Relaxed structures from a DFT study of antisite disorder in Mo3Al (Pm-3n); long-range order parameter 0.89, where 1 is ordered and 0 random

They can include metastable forms, forms that only their symmetry keeps from distorting, and reference structures, such as a clean host or a free molecule. Many lattices were held, and may come from another functional. Learned potentials proposed many of the starting structures, and made any amorphous part.

A periodic cell (48 Al and 144 Mo atoms), relaxed in PBEsol with the lattice free:
192
Lattice="-0.0011 -9.8329 -9.8472 0.0009 -9.8292 9.8435 -14.7374 -0.0002 -0.0015" pbc="T T T"
Al -9.83 -9.832 -9.845
Al -4.912 -9.837 -9.838
Mo -6.146 -9.851 -7.383
Mo -3.685 -9.851 -7.378
Mo -13.511 -9.837 -7.381
Mo -11.058 -9.833 -7.391
Mo -8.599 -9.84 -7.395
Mo -1.229 -9.849 -7.38
Al -2.454 -7.4 -7.393
Mo -9.827 -12.292 -6.159
Mo 0 -12.297 -6.156
Mo -9.806 -7.372 -6.155
Mo -4.925 -7.374 -6.226
Mo -4.913 -12.296 -6.138
Mo -0.003 -7.379 -6.143
Mo -2.467 -6.16 -4.951
Al -9.823 -14.749 -4.922
Mo -12.276 -13.519 -4.928
Mo -7.367 -13.514 -4.922
Mo -2.46 -13.513 -4.923
Mo -12.285 -11.069 -4.928
Mo -7.368 -11.073 -4.934
Mo -2.459 -11.071 -4.932
Al -9.827 -9.839 -4.942
Al -4.92 -9.822 -4.929
Al -0.003 -9.837 -4.922
Mo -12.28 -8.61 -4.928
Mo -7.375 -8.602 -4.944
Mo -2.467 -8.613 -4.936
Mo -12.286 -6.15 -4.937
Mo -7.352 -6.144 -4.93
Al -0.015 -4.919 -4.899
Mo -9.823 -12.277 -3.698
Mo -4.913 -12.287 -3.7
Mo 0 -12.299 -3.698
Mo -9.811 -7.388 -3.689
Al -4.9 -7.38 -3.703
Mo -0.015 -7.379 -3.687
Al -7.372 -17.21 -2.458
Mo -11.05 -14.751 -2.453
Mo -8.589 -14.752 -2.467
Mo -1.222 -14.752 -2.467
Mo -13.506 -14.749 -2.477
Mo -6.143 -14.742 -2.482
Mo -3.681 -14.749 -2.46
Al -12.282 -12.291 -2.475
Al -7.363 -12.289 -2.472
Al -2.458 -12.282 -2.482
Mo -13.509 -9.831 -2.46
Mo -11.052 -9.833 -2.472
Mo -8.604 -9.827 -2.475
Mo -3.68 -9.813 -2.461
Mo -1.226 -9.822 -2.472
Al -12.287 -7.369 -2.473
Al -7.348 -7.369 -2.457
Al -2.467 -7.366 -2.457
Mo -13.504 -4.914 -2.473
Mo -11.044 -4.912 -2.465
Mo -8.604 -4.912 -2.456
Mo -1.213 -4.916 -2.45
Al -12.284 -2.456 -2.461
Al -7.349 -2.456 -2.451
Mo -6.142 -9.821 -2.445
Mo -6.14 -4.913 -2.448
Mo -3.677 -4.916 -2.439
Al -2.47 -2.462 -2.442
Mo -9.825 -12.301 -1.25
Mo -4.901 -12.281 -1.255
Mo -14.735 -17.22 -1.232
Mo -9.826 -17.209 -1.249
Mo -4.913 -17.218 -1.246
Mo -0.009 -12.286 -1.233
Mo -4.909 -7.355 -1.172
Mo 0.001 -7.366 -1.237
Mo -9.82 -7.35 -1.234
Mo -9.817 -2.465 -1.231
Mo -4.911 -2.464 -1.155
Mo -0.003 -2.456 -1.227
Mo -12.295 -18.446 -0.004
Mo -7.364 -18.439 -0.001
Mo -2.453 -18.443 0.001
Mo -12.277 -15.986 -0.007
Mo -7.367 -15.984 -0.014
Mo -2.471 -15.975 0.003
Al -9.806 -14.762 0.002
Al -4.94 -14.75 -0.008
Mo -14.732 -14.749 0
Mo -12.266 -13.517 -0.008
Mo -7.38 -13.512 -0.016
Mo -2.475 -13.519 -0.017
Mo -12.302 -11.052 -0.006
Mo -7.36 -11.055 -0.012
Mo -2.449 -11.064 -0.014
Mo -9.836 -9.846 0.001
Al -4.898 -9.83 -0.008
Al -0.01 -9.812 -0.007
Mo -12.284 -8.594 -0.004
Mo -7.378 -8.611 -0.007
Mo -2.44 -8.597 0.002
Mo -12.273 -6.144 -0.008
Mo -7.386 -6.138 0.004
Mo -2.439 -6.131 0.001
Al -14.727 -4.911 0.001
Al -9.826 -4.899 0.012
Al -4.913 -4.906 0.01
Mo -12.281 -3.68 -0.003
Mo -7.369 -3.683 0.001
Mo -2.451 -3.69 -0.001
Mo -12.281 -1.236 -0.001
Mo -7.376 -1.229 0
Mo -2.45 -1.234 -0.001
Al -0.003 -0.015 0.006
Mo -14.73 -17.224 1.224
Mo -9.821 -17.197 1.22
Mo -4.915 -17.216 1.234
Mo -9.825 -12.308 1.219
Mo -4.932 -12.281 1.21
Mo 0.001 -12.277 1.227
Mo -9.824 -7.363 1.228
Mo -4.91 -7.363 1.166
Mo 0.001 -7.364 1.229
Mo -14.732 -2.458 1.231
Mo -9.83 -2.454 1.236
Mo -4.912 -2.464 1.247
Al -7.37 -17.211 2.44
Al -11.065 -14.755 2.426
Mo -3.682 -14.75 2.445
Mo -6.146 -9.828 2.434
Al -12.288 -17.203 2.455
Mo -1.247 -14.755 2.48
Mo -13.589 -14.739 2.466
Mo -8.556 -14.749 2.455
Mo -6.142 -14.737 2.48
Al -12.283 -12.294 2.463
Al -7.373 -12.282 2.452
Mo -2.461 -12.273 2.459
Mo -13.512 -9.841 2.456
Mo -11.051 -9.829 2.47
Mo -8.609 -9.814 2.463
Mo -3.679 -9.8 2.455
Mo -1.231 -9.813 2.463
Al -12.284 -7.367 2.462
Al -7.354 -7.367 2.456
Al -2.466 -7.353 2.452
Mo -13.506 -4.911 2.461
Mo -11.052 -4.911 2.467
Mo -8.605 -4.916 2.467
Mo -6.144 -4.92 2.456
Mo -3.682 -4.916 2.45
Mo -1.217 -4.914 2.458
Al -12.281 -2.458 2.461
Al -7.371 -2.465 2.458
Al -2.455 -2.467 2.458
Mo -4.905 -12.278 3.62
Mo -9.806 -12.271 3.694
Mo -0.001 -12.285 3.699
Mo -9.818 -7.383 3.689
Al -4.918 -7.365 3.696
Mo -0.001 -7.364 3.686
Mo -9.839 -14.744 4.875
Al -4.899 -14.745 4.917
Mo -12.285 -13.507 4.916
Mo -7.356 -13.513 4.918
Mo -2.465 -13.507 4.925
Mo -7.377 -11.064 4.918
Mo -2.455 -11.057 4.931
Mo -12.275 -11.049 4.928
Al -14.734 -9.821 4.924
Al -9.823 -9.821 4.938
Al -4.921 -9.831 4.924
Mo -12.283 -8.595 4.923
Mo -7.359 -8.596 4.939
Mo -2.465 -8.592 4.924
Mo -12.275 -6.145 4.917
Mo -7.359 -6.141 4.934
Mo -2.461 -6.142 4.932
Al -14.735 -4.914 4.91
Al -4.909 -4.929 4.926
Mo -0.003 -7.36 6.145
Mo -9.812 -12.284 6.162
Al -4.899 -12.278 6.153
Mo -0.02 -12.283 6.164
Mo -9.816 -7.377 6.151
Mo -4.916 -7.392 6.218
Mo -13.51 -9.83 7.382
Mo -11.054 -9.827 7.39
Mo -8.602 -9.832 7.393
Mo -6.144 -9.846 7.398
Mo -3.676 -9.849 7.391
Mo -1.218 -9.831 7.384
Al -12.276 -7.375 7.375
Al -2.456 -7.382 7.386

A periodic cell (48 Al and 144 Mo atoms), relaxed in PBEsol with the lattice free:
192
Lattice="4.917 -9.8238 4.9246 14.7492 4.9122 0.002 0.003 4.909 14.7644" pbc="T T T"
Mo 9.836 2.432 1.233
Mo 14.745 2.455 1.243
Mo 8.598 -0.012 2.442
Mo 2.46 -2.452 2.465
Al 7.393 -2.452 2.456
Mo 1.231 0.014 2.458
Mo 3.686 0.006 2.471
Mo 6.141 -0.016 2.471
Mo 11.066 -0.006 2.451
Mo 13.525 0.003 2.458
Mo 15.981 -0.006 2.46
Al 7.386 2.449 2.472
Al 12.277 2.451 2.464
Mo 13.523 4.895 2.456
Mo 4.93 -2.455 3.68
Mo 14.75 -2.46 3.689
Al 9.839 -2.409 3.678
Mo 9.831 2.45 3.699
Mo 4.93 2.463 3.691
Mo 14.733 2.454 3.69
Mo 7.39 -8.591 4.944
Mo 7.372 -6.136 4.931
Mo 12.297 -6.142 4.935
Al 4.907 -4.914 4.924
Mo 9.834 -4.856 4.904
Al 14.759 -4.921 4.924
Mo 2.456 -3.688 4.933
Mo 7.376 -3.693 4.947
Mo 12.293 -3.697 4.948
Mo 17.209 -3.692 4.92
Mo 2.457 -1.239 4.936
Mo 7.389 -1.222 4.942
Mo 12.285 -1.22 4.938
Mo 17.205 -1.233 4.906
Al 4.929 0.006 4.937
Al 9.831 -0.004 4.921
Al 14.745 -0.007 4.919
Mo 2.452 1.233 4.909
Mo 7.377 1.237 4.925
Mo 12.284 1.232 4.928
Mo 7.374 3.673 4.933
Mo 12.283 3.682 4.934
Al 9.82 4.904 4.917
Al 14.745 4.911 4.906
Mo 4.907 -7.372 6.148
Mo 9.843 -2.456 6.134
Mo 14.744 -2.457 6.149
Mo 9.827 2.437 6.138
Mo 9.834 -7.366 6.17
Mo 4.931 -2.441 6.156
Mo 4.929 2.452 6.153
Mo 14.77 2.452 6.15
Al 7.369 -7.355 7.395
Mo 3.682 -4.905 7.381
Mo 6.132 -4.903 7.373
Mo 8.606 -4.923 7.39
Mo 11.062 -4.922 7.391
Mo 13.528 -4.914 7.376
Mo 15.975 -4.926 7.382
Al 7.402 -2.467 7.398
Al 12.284 -2.466 7.398
Al 17.201 -2.46 7.364
Al 2.466 -2.441 7.396
Mo 1.15 0.007 7.394
Al 3.689 0.008 7.391
Mo 6.214 -0.016 7.383
Mo 8.61 -0.003 7.373
Mo 11.092 -0.012 7.374
Mo 13.527 -0.02 7.376
Mo 15.98 0.006 7.38
Al 2.47 2.442 7.385
Al 12.292 2.435 7.386
Al 7.38 2.457 7.396
Mo 8.597 4.913 7.389
Mo 11.042 4.895 7.388
Mo 13.504 4.903 7.362
Mo 4.897 -7.365 8.607
Al 9.842 -2.476 8.635
Mo 14.753 -2.463 8.607
Mo 4.94 -2.448 8.619
Mo 4.929 2.437 8.617
Mo 9.829 2.438 8.609
Mo 14.759 2.436 8.622
Mo 14.762 7.389 8.612
Al 4.917 -4.906 9.836
Mo 17.198 -3.685 9.831
Mo 2.472 -1.232 9.847
Mo 17.202 -1.242 9.835
Al 4.94 -0.001 9.826
Al 9.831 -0.026 9.847
Al 14.743 -0.017 9.837
Mo 2.45 3.696 9.848
Mo 7.365 3.688 9.846
Mo 12.29 3.69 9.832
Al 9.813 4.91 9.842
Mo 14.757 4.914 9.84
Mo 12.28 6.139 9.849
Mo 7.373 -6.143 9.854
Al 9.83 -4.904 9.873
Mo 7.385 -3.695 9.862
Mo 12.273 -3.696 9.861
Mo 7.384 -1.228 9.863
Mo 12.283 -1.233 9.854
Mo 2.466 1.231 9.85
Mo 7.37 1.233 9.854
Mo 12.297 1.223 9.851
Mo 17.196 1.216 9.852
Mo 9.831 2.438 10.997
Mo 4.922 -7.372 11.07
Mo 4.936 -2.455 11.081
Mo 14.731 -2.459 11.075
Mo 14.744 2.443 11.071
Mo 4.926 2.462 11.081
Mo 14.746 7.376 11.071
Mo 9.832 -2.454 11.154
Mo 6.143 -4.923 12.308
Mo 8.6 -4.927 12.311
Mo 11.052 -4.92 12.31
Al 7.38 -2.46 12.317
Al 12.279 -2.459 12.32
Mo 17.2 -2.46 12.303
Mo 3.7 -0.004 12.285
Mo 6.144 0.004 12.297
Mo 8.596 0.015 12.295
Mo 11.074 0.011 12.291
Mo 13.529 -0.012 12.309
Mo 15.98 0.011 12.307
Mo 18.435 0.01 12.298
Al 12.282 2.449 12.298
Al 2.469 2.459 12.296
Al 7.384 2.459 12.295
Al 17.217 2.466 12.308
Mo 3.687 4.923 12.303
Mo 6.137 4.913 12.299
Mo 8.596 4.903 12.293
Mo 11.064 4.899 12.281
Mo 13.534 4.901 12.306
Mo 15.982 4.911 12.315
Al 12.293 7.368 12.32
Mo 4.925 -2.45 13.537
Mo 14.735 -2.449 13.539
Mo 4.918 2.454 13.526
Al 9.835 2.455 13.506
Mo 14.747 2.468 13.534
Mo 9.834 7.353 13.54
Mo 14.764 7.357 13.536
Mo 9.832 -2.448 13.556
Al 9.837 0.009 14.745
Al 4.92 -4.893 14.77
Al 9.828 -4.908 14.763
Mo 7.381 -3.675 14.775
Mo 12.281 -3.681 14.777
Mo 7.378 -1.232 14.77
Mo 12.292 -1.233 14.778
Mo 17.216 -1.231 14.77
Al 4.926 0 14.756
Al 14.75 0.005 14.774
Mo 2.466 1.229 14.76
Mo 7.392 1.222 14.773
Mo 12.286 1.219 14.778
Mo 17.211 1.231 14.758
Mo 2.462 3.676 14.758
Mo 7.384 3.687 14.773
Mo 12.282 3.688 14.783
Mo 17.214 3.682 14.776
Al 4.925 4.908 14.763
Al 9.833 4.888 14.758
Al 14.749 4.908 14.768
Mo 7.371 6.145 14.775
Mo 12.286 6.14 14.762
Mo 12.294 8.588 14.764
Mo 4.924 -2.455 15.998
Mo 14.758 -2.457 16.008
Mo 9.835 -2.433 16.029
Mo 9.842 2.432 15.981
Mo 4.941 2.454 15.991
Mo 14.738 2.455 15.996
Mo 6.15 -4.905 17.233
Al 12.299 -2.456 17.236
Al 7.377 -2.449 17.237
Mo 3.686 -0.011 17.226
Mo 6.141 0.016 17.233
Mo 8.608 0.017 17.211
Mo 11.072 0.015 17.217
Mo 13.536 0.005 17.24
Mo 15.989 -0.002 17.233
Mo 18.447 0.001 17.233
Al 17.211 2.441 17.226
Al 12.295 2.459 17.226
Mo 4.925 -2.457 18.456
Mo 9.841 -2.451 18.475
Al 4.919 -4.913 19.684

A periodic cell (48 Al and 144 Mo atoms), relaxed in PBEsol with the lattice free:
192
Lattice="0.0001 -9.831 -9.8336 -0.0002 -9.8307 9.8334 -14.7526 -4.9155 0.0001" pbc="T T T"
Mo -9.82 -12.277 -8.601
Mo -4.933 -12.261 -8.599
Mo -13.507 -14.761 -7.378
Mo -11.031 -14.751 -7.389
Mo -8.613 -14.753 -7.394
Al -12.296 -12.293 -7.375
Al -7.378 -12.277 -7.385
Mo -2.495 -12.258 -7.364
Mo -6.227 -9.833 -7.364
Al -3.703 -9.792 -7.373
Mo -1.194 -9.83 -7.383
Mo -14.74 -17.212 -6.157
Mo -0.005 -7.366 -6.158
Mo -9.827 -12.278 -6.136
Mo -4.933 -12.263 -6.128
Al -14.741 -19.667 -4.903
Mo -12.283 -18.434 -4.911
Mo -12.294 -15.976 -4.921
Mo -7.354 -15.973 -4.916
Mo -9.83 -14.745 -4.904
Al -4.905 -14.738 -4.92
Mo -12.298 -13.526 -4.919
Mo -7.369 -13.519 -4.909
Mo -2.457 -13.513 -4.899
Mo -12.277 -11.056 -4.916
Mo -7.39 -11.057 -4.91
Mo -2.462 -11.049 -4.93
Al -9.831 -9.813 -4.913
Al -4.936 -9.818 -4.917
Al -0.007 -9.832 -4.936
Mo -7.377 -8.591 -4.905
Mo -2.462 -8.598 -4.935
Mo -2.464 -6.131 -4.92
Mo -0.002 -7.382 -3.763
Mo -9.829 -17.214 -3.689
Mo -4.909 -17.21 -3.694
Mo -9.843 -12.279 -3.683
Mo -4.905 -12.271 -3.676
Mo -0.004 -12.291 -3.685
Mo -9.837 -7.36 -3.686
Mo -4.917 -7.375 -3.673
Mo -13.444 -19.662 -2.461
Mo -11.059 -19.659 -2.459
Mo -8.593 -19.663 -2.471
Al -12.295 -17.197 -2.453
Al -7.369 -17.205 -2.458
Al -2.463 -17.189 -2.457
Al -1.225 -14.755 -2.456
Mo -13.529 -14.731 -2.478
Mo -6.148 -14.744 -2.468
Mo -3.75 -14.745 -2.455
Al -12.306 -12.282 -2.465
Al -7.37 -12.286 -2.454
Al -2.464 -12.298 -2.451
Mo -13.52 -9.845 -2.469
Mo -11.065 -9.831 -2.462
Mo -6.158 -9.827 -2.455
Mo -3.702 -9.831 -2.453
Mo -1.242 -9.82 -2.469
Al -12.309 -7.38 -2.459
Al -7.374 -7.377 -2.459
Al -2.454 -7.374 -2.471
Mo -3.686 -4.924 -2.462
Mo -1.233 -4.933 -2.477
Mo -11.063 -14.74 -2.438
Mo -8.616 -14.746 -2.445
Mo -8.611 -9.83 -2.448
Mo -6.137 -4.923 -2.449
Mo -14.735 -22.111 -1.227
Mo -14.747 -17.221 -1.218
Mo -9.833 -17.195 -1.232
Mo -4.92 -17.211 -1.24
Mo -9.841 -12.299 -1.229
Mo -4.915 -12.289 -1.221
Mo -9.846 -7.385 -1.23
Mo -4.904 -7.372 -1.228
Al -0.002 -7.338 -1.24
Mo -0.019 -2.479 -1.228
Mo -12.295 -23.359 -0.001
Mo -12.28 -20.903 0.005
Mo -7.398 -20.813 -0.011
Al -14.746 -19.671 -0.012
Al -4.931 -19.653 0.006
Al -9.846 -19.639 -0.001
Mo -12.307 -18.423 0.006
Mo -7.372 -18.417 -0.006
Mo -2.452 -18.435 0.002
Mo -12.294 -15.981 0.013
Mo -7.374 -15.96 0
Mo -2.472 -15.973 -0.004
Al -9.833 -14.745 0.018
Al -4.921 -14.749 0.003
Mo -12.31 -13.523 0.014
Mo -7.371 -13.519 0.001
Mo -2.464 -13.513 -0.007
Mo -12.302 -11.061 0.01
Mo -7.376 -11.073 0.002
Mo -2.472 -11.058 0.007
Al -14.751 -9.847 0
Al -9.837 -9.845 -0.001
Al -4.928 -9.826 0
Mo -0.005 -9.806 -0.035
Mo -12.291 -8.601 -0.001
Mo -7.387 -8.614 -0.001
Mo -2.444 -8.615 0.017
Mo -12.307 -6.155 -0.006
Mo -7.369 -6.191 -0.005
Mo -2.453 -6.138 0.025
Mo -9.795 -4.887 -0.03
Al -4.921 -4.914 -0.001
Al -7.342 -3.678 -0.018
Mo -2.459 -3.683 0.002
Mo -2.461 -1.238 0.006
Al -0.006 -0.005 -0.004
Mo -14.746 -22.109 1.219
Mo -14.751 -17.218 1.241
Mo -9.832 -17.206 1.235
Mo -4.934 -17.208 1.225
Mo -9.833 -12.287 1.232
Mo -4.919 -12.298 1.23
Mo -9.839 -7.371 1.224
Mo -4.911 -7.366 1.234
Mo 0.001 -2.474 1.237
Mo -14.748 -12.299 1.274
Mo -3.689 -9.839 2.448
Mo -13.517 -19.664 2.457
Mo -11.087 -19.654 2.466
Mo -8.619 -19.659 2.457
Al -12.29 -17.205 2.465
Al -7.385 -17.197 2.459
Al -2.459 -17.212 2.454
Mo -13.533 -14.759 2.47
Mo -6.138 -14.752 2.462
Mo -3.681 -14.757 2.453
Mo -1.232 -14.759 2.453
Mo -11.067 -14.747 2.454
Mo -8.6 -14.74 2.461
Al -12.287 -12.291 2.466
Al -7.372 -12.294 2.46
Al -2.459 -12.3 2.463
Mo -13.514 -9.824 2.465
Mo -11.063 -9.838 2.456
Mo -8.604 -9.839 2.454
Mo -6.15 -9.838 2.454
Mo -1.226 -9.843 2.472
Al -12.284 -7.381 2.458
Al -7.369 -7.382 2.454
Al -2.456 -7.388 2.473
Mo -6.135 -4.916 2.462
Mo -3.665 -4.923 2.46
Mo -1.219 -4.925 2.465
Mo -9.84 -17.201 3.689
Mo -4.934 -17.208 3.693
Mo -14.742 -12.305 3.695
Mo -9.833 -12.294 3.681
Mo -4.912 -12.294 3.684
Mo -0.002 -12.281 3.694
Mo -9.827 -7.377 3.69
Mo -4.922 -7.375 3.683
Al -14.749 -19.659 4.906
Mo -12.294 -18.428 4.918
Mo -12.3 -15.98 4.919
Mo -7.373 -15.972 4.915
Al -9.835 -14.745 4.906
Al -4.917 -14.749 4.915
Mo -12.295 -13.522 4.918
Mo -7.368 -13.519 4.917
Mo -2.462 -13.52 4.919
Mo -12.295 -11.07 4.916
Mo -7.378 -11.063 4.917
Mo -2.466 -11.067 4.921
Al -9.838 -9.842 4.911
Al -4.92 -9.831 4.913
Al -0.004 -9.834 4.937
Mo -7.386 -8.607 4.91
Mo -2.462 -8.62 4.926
Mo -2.464 -6.15 4.915
Mo -9.826 -12.292 6.133
Mo -4.919 -12.288 6.13
Mo -14.74 -12.277 6.156
Mo -0.009 -12.297 6.155
Mo -11.072 -14.76 7.365
Mo -8.609 -14.758 7.371
Mo -13.529 -14.745 7.384
Al -12.28 -12.298 7.375
Al -7.368 -12.282 7.374
Al -2.466 -12.289 7.372
Mo -6.15 -9.835 7.37
Mo -3.691 -9.823 7.379
Mo -1.241 -9.82 7.38
Mo -9.81 -12.272 8.594
Mo -4.923 -12.272 8.591
